Relaxed surfaces of Nb2InC (P63/mmc)

Miller indices refer to the conventional cell with roughly a = 3.2 Å, c = 14.5 Å. A slab's termination, or an adsorbate's site, needn't be the most stable one. Unless it was free, the lattice is the bulk crystal's, which may come from another functional.

A (10-10) slab (6 C, 6 In and 12 Nb atoms), relaxed in RPBE with the first 8 atoms held:
24
Lattice="3.2097 0 0 0 14.5877 0 0 0 24.0455" pbc="T T F"
Nb 1.605 1.19 11.096
Nb 1.605 6.104 11.096
In 1.605 10.941 11.096
C 0 0 12.023
C 0 7.294 12.023
In 1.605 3.647 12.949
Nb 1.605 8.484 12.949
Nb 1.605 13.397 12.949
In 1.605 3.647 7.371
Nb 0 1.223 8.545
Nb 0 6.071 8.545
C 1.605 7.378 9.157
C 1.605 14.504 9.157
In 0 3.647 10.226
Nb 0 8.433 10.199
Nb 0 13.449 10.199
Nb 0 1.139 13.847
Nb 0 6.155 13.847
In 0 10.941 13.82
C 1.605 0.084 14.889
C 1.605 7.21 14.889
Nb 0 8.517 15.5
Nb 0 13.365 15.5
In 1.605 10.941 16.674

A (10-10) slab with O added as an adsorbate (12 C, 12 In, 24 Nb and 1 O atoms), relaxed in RPBE with the first 32 atoms held:
49
Lattice="6.4193 0 0 0 14.5877 0 0 0 24.0455" pbc="T T F"
In 1.605 3.647 6.121
In 4.814 3.647 6.121
Nb 0 1.223 7.295
Nb 3.21 1.223 7.295
Nb 0 6.071 7.295
Nb 3.21 6.071 7.295
C 1.605 7.378 7.907
C 4.814 7.378 7.907
C 1.605 14.504 7.907
C 4.814 14.504 7.907
Nb 0 8.433 8.949
Nb 3.21 8.433 8.949
Nb 0 13.449 8.949
Nb 3.21 13.449 8.949
In 0 3.647 8.976
In 3.21 3.647 8.976
Nb 1.605 1.19 9.846
Nb 4.814 1.19 9.846
Nb 1.605 6.104 9.846
Nb 4.814 6.104 9.846
In 1.605 10.941 9.846
In 4.814 10.941 9.846
C 0 0 10.773
C 3.21 0 10.773
C 0 7.294 10.773
C 3.21 7.294 10.773
In 1.605 3.647 11.699
In 4.814 3.647 11.699
Nb 1.605 8.484 11.699
Nb 4.814 8.484 11.699
Nb 1.605 13.397 11.699
Nb 4.814 13.397 11.699
Nb 0.004 1.147 12.585
Nb 3.206 1.147 12.585
Nb 3.238 6.138 12.579
Nb 6.391 6.137 12.578
In 0.015 10.928 12.622
In 3.195 10.928 12.622
C 1.605 7.135 13.542
C 1.605 0.092 13.635
C 4.815 0.109 13.634
C 4.814 7.209 13.631
Nb 0.086 8.476 14.295
Nb 3.122 8.476 14.295
Nb 3.229 13.397 14.251
Nb 6.4 13.398 14.251
In 4.815 10.976 15.419
O 1.605 9.054 15.623
In 1.605 11.3 15.669

A (10-10) slab with O added as an adsorbate (12 C, 12 In, 24 Nb and 1 O atoms), relaxed in RPBE with the first 32 atoms held:
49
Lattice="6.4193 0 0 0 14.5877 0 0 0 24.0455" pbc="T T F"
In 1.605 3.647 6.121
In 4.814 3.647 6.121
Nb 0 1.223 7.295
Nb 3.21 1.223 7.295
Nb 0 6.071 7.295
Nb 3.21 6.071 7.295
C 1.605 7.378 7.907
C 4.814 7.378 7.907
C 1.605 14.504 7.907
C 4.814 14.504 7.907
Nb 0 8.433 8.949
Nb 3.21 8.433 8.949
Nb 0 13.449 8.949
Nb 3.21 13.449 8.949
In 0 3.647 8.976
In 3.21 3.647 8.976
Nb 1.605 1.19 9.846
Nb 4.814 1.19 9.846
Nb 1.605 6.104 9.846
Nb 4.814 6.104 9.846
In 1.605 10.941 9.846
In 4.814 10.941 9.846
C 0 0 10.773
C 3.21 0 10.773
C 0 7.294 10.773
C 3.21 7.294 10.773
In 1.605 3.647 11.699
In 4.814 3.647 11.699
Nb 1.605 8.484 11.699
Nb 4.814 8.484 11.699
Nb 1.605 13.397 11.699
Nb 4.814 13.397 11.699
Nb 0 1.137 12.596
Nb 3.21 1.135 12.598
Nb 3.21 6.13 12.577
Nb 0 6.175 12.599
In 0 10.855 12.607
In 3.21 10.944 12.556
C 1.608 0.083 13.635
C 4.811 0.083 13.635
C 1.6 7.213 13.589
C 4.82 7.213 13.589
Nb 3.21 8.527 14.172
Nb 0 13.355 14.229
Nb 3.21 13.364 14.256
Nb 0.001 8.259 14.78
In 1.618 10.952 15.404
In 4.801 10.951 15.404
O 0.003 7.521 16.346

A (10-10) slab (12 C, 12 In and 24 Nb atoms), relaxed in RPBE with the first 32 atoms held:
48
Lattice="6.4193 0 0 0 14.5877 0 0 0 24.0455" pbc="T T F"
In 1.605 3.647 6.121
In 4.814 3.647 6.121
Nb 0 1.223 7.295
Nb 3.21 1.223 7.295
Nb 0 6.071 7.295
Nb 3.21 6.071 7.295
C 1.605 7.378 7.907
C 4.814 7.378 7.907
C 1.605 14.504 7.907
C 4.814 14.504 7.907
Nb 0 8.433 8.949
Nb 3.21 8.433 8.949
Nb 0 13.449 8.949
Nb 3.21 13.449 8.949
In 0 3.647 8.976
In 3.21 3.647 8.976
Nb 1.605 1.19 9.846
Nb 4.814 1.19 9.846
Nb 1.605 6.104 9.846
Nb 4.814 6.104 9.846
In 1.605 10.941 9.846
In 4.814 10.941 9.846
C 0 0 10.773
C 3.21 0 10.773
C 0 7.294 10.773
C 3.21 7.294 10.773
In 1.605 3.647 11.699
In 4.814 3.647 11.699
Nb 1.605 8.484 11.699
Nb 4.814 8.484 11.699
Nb 1.605 13.397 11.699
Nb 4.814 13.397 11.699
Nb 0 1.138 12.596
Nb 3.21 1.138 12.596
Nb 0 6.157 12.597
Nb 3.21 6.157 12.597
In 0.002 10.94 12.568
In 3.208 10.94 12.568
C 1.605 0.086 13.638
C 4.815 0.084 13.639
C 1.605 7.211 13.639
C 4.814 7.207 13.642
Nb 0 13.364 14.249
Nb 3.21 13.364 14.249
Nb 3.211 8.514 14.251
Nb 6.417 8.514 14.251
In 1.605 10.941 15.423
In 4.815 10.942 15.419
